Relaxed crystal structures

PtTi2O6 (P-31m), relaxed in r2SCAN:
{"group": "P-31m", "cell": {"a": 5.011, "c": 4.252}, "sites": [["Pt", "1a", 0, 0, 0], ["Ti", "2d", "1/3", "2/3", 0.5], ["O", "6k", 0.3395, 0, 0.2567]]}

PtTi2O6 (Pbcn), relaxed in r2SCAN:
{"group": "Pbcn", "cell": {"a": 13.407, "b": 5.546, "c": 5.053}, "sites": [["Pt", "4c", 0, 0.1468, 0.25], ["Ti", "8d", 0.1675, 0.3499, 0.7385], ["O", "8d", 0.09, 0.3884, 0.427], ["O", "8d", 0.0793, 0.116, 0.9158], ["O", "8d", 0.2587, 0.1233, 0.5831]]}

PtTi2O6 (P21/c), relaxed in r2SCAN:
{"group": "P2_1/c", "cell": {"a": 9.036, "b": 4.605, "c": 5.474, "beta": 123.09}, "sites": [["Pt", "2a", 0, 0, 0], ["Ti", "4e", 0.3356, -0.002, -0.0091], ["O", "4e", 0.1068, 0.3095, 0.3003], ["O", "4e", 0.4366, 0.3067, 0.305], ["O", "4e", 0.7623, 0.3061, 0.3073]]}

PtTi2O6 (P21/c), relaxed in r2SCAN:
{"group": "P2_1/c", "cell": {"a": 30.405, "b": 4.599, "c": 5.459, "beta": 96.8}, "sites": [["Pt", "4e", 0.0426, -0.0005, 0.8628], ["Pt", "4e", 0.1276, 0.0003, 0.5881], ["Ti", "4e", 0.2119, -0.0033, 0.328], ["Ti", "4e", 0.2943, 0.0009, 0.0973], ["Ti", "4e", 0.3766, -0.0008, 0.8569], ["Ti", "4e", 0.4588, 0.0004, 0.619], ["O", "4e", 0.0651, 0.3515, 0.0545], ["O", "4e", 0.0202, 0.6459, 0.6727], ["O", "4e", 0.1532, 0.3279, 0.7963], ["O", "4e", 0.1052, 0.6489, 0.3969], ["O", "4e", 0.2365, 0.312, 0.5639], ["O", "4e", 0.1884, 0.6802, 0.1141], ["O", "4e", 0.3192, 0.3062, 0.3267], ["O", "4e", 0.2694, 0.6925, 0.8663], ["O", "4e", 0.4016, 0.3051, 0.0891], ["O", "4e", 0.3516, 0.6947, 0.6263], ["O", "4e", 0.4839, 0.305, 0.8508], ["O", "4e", 0.4338, 0.6949, 0.3875]]}

PtTi2O6 (C2/c), relaxed in r2SCAN:
{"group": "C2/c", "cell": {"a": 16.435, "b": 5.455, "c": 5.424, "beta": 120.55}, "sites": [["Pt", "4e", 0, 0.1239, 0.25], ["Ti", "8f", 0.1681, 0.6174, 0.2507], ["O", "8f", 0.075, 0.1284, 0.6812], ["O", "8f", 0.2353, 0.6249, 0.6659], ["O", "8f", 0.0983, 0.6255, 0.8233]]}

PtTi2O6 (P21/c), relaxed in r2SCAN:
{"group": "P2_1/c", "cell": {"a": 7.687, "b": 4.556, "c": 5.504, "beta": 103.06}, "sites": [["Pt", "2a", 0, 0, 0], ["Ti", "4e", 0.338, -0.0032, 0.7683], ["O", "4e", 0.1173, 0.287, 0.26], ["O", "4e", 0.448, 0.2674, 0.598], ["O", "4e", 0.2283, 0.7237, 0.5293]]}

PtTi2O6 (P21/c), relaxed in r2SCAN:
{"group": "P2_1/c", "cell": {"a": 29.957, "b": 4.542, "c": 5.509, "beta": 93.13}, "sites": [["Pt", "4e", 0.0431, 0.0001, 0.8493], ["Pt", "4e", 0.1291, -0.0011, 0.548], ["Ti", "4e", 0.2137, -0.0016, 0.2346], ["Ti", "4e", 0.2953, 0.0007, 0.6148], ["Ti", "4e", 0.3772, -0.0004, 0.2878], ["Ti", "4e", 0.4591, 0.0002, 0.6634], ["O", "4e", 0.0736, 0.2646, 0.0973], ["O", "4e", 0.0124, 0.7369, 0.6001], ["O", "4e", 0.1592, 0.2796, 0.7855], ["O", "4e", 0.0986, 0.736, 0.2997], ["O", "4e", 0.2413, 0.2711, 0.04], ["O", "4e", 0.186, 0.7286, 0.0192], ["O", "4e", 0.323, 0.2718, 0.829], ["O", "4e", 0.2675, 0.7313, 0.8142], ["O", "4e", 0.4049, 0.2711, 0.0899], ["O", "4e", 0.3495, 0.729, 0.0733], ["O", "4e", 0.4868, 0.2712, 0.8779], ["O", "4e", 0.4314, 0.7291, 0.8615]]}

PtTi2O6 (Pnnm), relaxed in r2SCAN:
{"group": "Pnnm", "cell": {"a": 13.756, "b": 4.576, "c": 3.027}, "sites": [["Pt", "2a", 0, 0, 0], ["Ti", "4g", 0.3325, -0.0004, 0], ["O", "4g", 0.1025, 0.306, 0], ["O", "4g", 0.433, 0.3027, 0], ["O", "4g", 0.77, 0.3098, 0]]}

PtTi2O6 (Cmmm), relaxed in r2SCAN:
{"group": "Cmmm", "cell": {"a": 19.484, "b": 6.45, "c": 3.031}, "sites": [["Pt", "4h", 0.167, 0, 0.5], ["Ti", "2a", 0, 0, 0], ["Ti", "4g", 0.3345, 0, 0], ["Ti", "2c", 0.5, 0, 0.5], ["O", "4g", 0.1006, 0, 0], ["O", "4g", 0.2329, 0, 0], ["O", "4g", 0.4355, 0, 0], ["O", "8q", 0.1667, 0.3085, 0.5], ["O", "4j", 0, 0.1942, 0.5]]}

PtTi2O6 (Pnc2), relaxed in r2SCAN:
{"group": "Pnc2", "cell": {"a": 14.971, "b": 4.556, "c": 5.504}, "sites": [["Ti", "2a", 0, 0, 0], ["Pt", "4c", 0.1683, 0.0004, 0.6573], ["Ti", "4c", 0.3372, -0.0019, 0.3187], ["Ti", "2b", 0.5, 0, 0.6754], ["O", "4c", 0.0547, 0.273, 0.2024], ["O", "4c", 0.2272, 0.2845, 0.8822], ["O", "4c", 0.1093, 0.7173, 0.4317], ["O", "4c", 0.3922, 0.2705, 0.116], ["O", "4c", 0.2822, 0.7252, 0.1138], ["O", "4c", 0.4446, 0.7307, 0.8827]]}

PtTi2O6 (P2/m), relaxed in r2SCAN:
{"group": "P2/m", "cell": {"a": 10.174, "b": 3.02, "c": 6.467, "beta": 107.26}, "sites": [["Pt", "1a", 0, 0, 0], ["Pt", "1f", 0, 0.5, 0.5], ["Ti", "2m", 0.3358, 0, 0.6646], ["Ti", "2n", 0.3332, 0.5, 0.1631], ["O", "2m", 0.2041, 0, 0.1222], ["O", "2m", 0.5397, 0, 0.775], ["O", "2m", 0.1336, 0, 0.5491], ["O", "2n", 0.0312, 0.5, 0.8194], ["O", "2n", 0.341, 0.5, 0.4802], ["O", "2n", 0.3301, 0.5, 0.8623]]}
